Relaxed structures from a DFT study of the aqueous cleavage of the Ti-O bond of Ti(OH)3-OTi(OH)3 (a cluster model of TiO2) by HF with H3O⁺; 3 further explicit waters, its parts already together

They can include metastable forms and fragments. Learned potentials proposed many of the starting structures.

The reactants' complex (1 F, 16 H, 11 O and 2 Ti atoms, charge +1, singlet), relaxed in B3LYP-D4 in a continuum of water:
30
pbc="F F F"
O 2.305 0.67 1.01
Ti 0.279 0.371 1.436
O -1.574 -0.389 1.659
O 0.314 1.443 2.888
O -0.185 1.47 0.15
Ti -0.775 1.741 -1.595
O -0.257 3.361 -2.234
O -0.008 0.413 -2.598
O -2.541 1.522 -1.528
F -3.176 -0.548 -0.174
O 0.586 -1.337 0.189
O -1.352 -1.807 -1.56
O 2.462 -0.187 -1.485
O 0.927 -1.197 2.82
H 2.951 0.237 1.593
H -2.273 -0.462 0.882
H 0.561 1.225 3.801
H -0.838 4.136 -2.312
H -0.431 -0.469 -2.465
H -2.901 0.728 -1.015
H -1.715 -1.121 2.28
H -1.579 -2.713 -1.82
H 1.358 -1.237 -0.41
H -0.173 -1.579 -0.417
H 2.555 0.447 0.069
H -2.151 -1.426 -1.108
H 3.194 -0.397 -2.083
H 1.699 0.102 -2.039
H 1.309 -2.007 2.444
H 1.428 -0.991 3.625

The products' complex (1 F, 16 H, 11 O and 2 Ti atoms, charge +1, singlet), relaxed in B3LYP-D4 in a continuum of water:
30
pbc="F F F"
O 2.71 0.068 -1.876
Ti 1.271 -0.71 -2.606
O 0.036 0.616 -2.904
O 1.695 -1.654 -4.078
O 0.498 -1.79 -1.288
Ti 0.481 1.605 0.944
O -0.956 1.237 -0.495
O 1.814 1.758 -0.012
O -1.314 1.228 2.526
F -0.085 3.346 1.164
O -2.08 -1.198 -0.469
O -1.682 -1.444 2.199
O 1.503 1.623 2.805
O 0.636 -0.509 1.139
H 2.521 0.738 -1.16
H -0.492 0.736 -3.71
H 2.583 -1.805 -4.444
H -1.506 0.412 -0.385
H -1.252 -1.554 -0.87
H -1.628 0.295 2.55
H 0.743 -2.728 -1.218
H -2.095 1.769 2.337
H -2.796 -1.399 -1.092
H -0.608 1.159 -1.425
H -1.922 -2.235 2.703
H -2.037 -1.554 1.286
H 2.367 2.065 2.861
H 1.001 1.876 3.599
H -0.084 -0.96 1.645
H 0.678 -0.992 0.274

An intermediate (1 F, 16 H, 11 O and 2 Ti atoms, charge +1, singlet), relaxed in B3LYP-D4 in a continuum of water:
30
pbc="F F F"
O -3.156 0.651 -1.999
Ti -1.467 0.845 -1.411
O -1.414 2.007 0.034
O -0.405 1.503 -2.759
O -0.748 -0.691 -0.838
Ti 0.485 -1.702 0.038
O 0.862 -0.247 1.507
O -1.197 -2.146 1.432
O 1.561 -2.867 1.551
F 0.17 -3.358 -0.66
O 1.958 -1.218 -0.833
O 2.181 1.166 -2
O -1.659 0.395 2.295
O 1.427 2.115 0.505
H -3.683 -0.162 -2.073
H -1.926 2.834 0.042
H -0.733 1.863 -3.598
H -1.716 1.063 1.573
H -0.977 -2.724 2.18
H 2.177 -2.375 2.118
H 0.058 0 2.026
H 1.189 0.63 1.13
H 1.321 1.334 -2.456
H 2.115 -0.348 -1.303
H 2.035 -3.662 1.255
H 2.884 1.394 -2.627
H -2.036 0.802 3.089
H -1.582 -1.325 1.824
H 1.797 1.92 -0.385
H 0.479 2.302 0.342

An intermediate (1 F, 16 H, 11 O and 2 Ti atoms, charge +1, singlet), relaxed in B3LYP-D4 in a continuum of water:
30
pbc="F F F"
O -3.221 1.9 -0.388
Ti -1.991 0.603 -0.274
O -2.537 -0.723 0.903
O -1.652 -0.1 -1.869
O -0.396 1.279 0.472
Ti 1.293 0.356 1.457
O -0.325 -0.64 2.572
O 2.418 1.076 0.292
O 1.221 1.707 2.701
F 2.383 -0.788 2.386
O 0.874 -0.591 -2.518
O 2.401 1.663 -2.349
O -1.095 -3.008 0.312
O 0.869 -1.208 0.111
H -3.671 2.221 -1.187
H -3.389 -0.684 1.369
H -0.736 -0.298 -2.22
H -0.094 -1.524 2.898
H 2.437 1.312 -0.672
H 0.635 1.647 3.472
H -0.353 2.242 0.604
H 1.142 -1.206 -3.217
H 1.442 0.213 -2.606
H -1.185 -0.742 2.098
H 1.974 2.505 -2.579
H 3.274 1.693 -2.774
H -1.783 -2.354 0.564
H -1.026 -3.612 1.067
H 0.927 -1.033 -0.863
H 0.164 -1.902 0.241
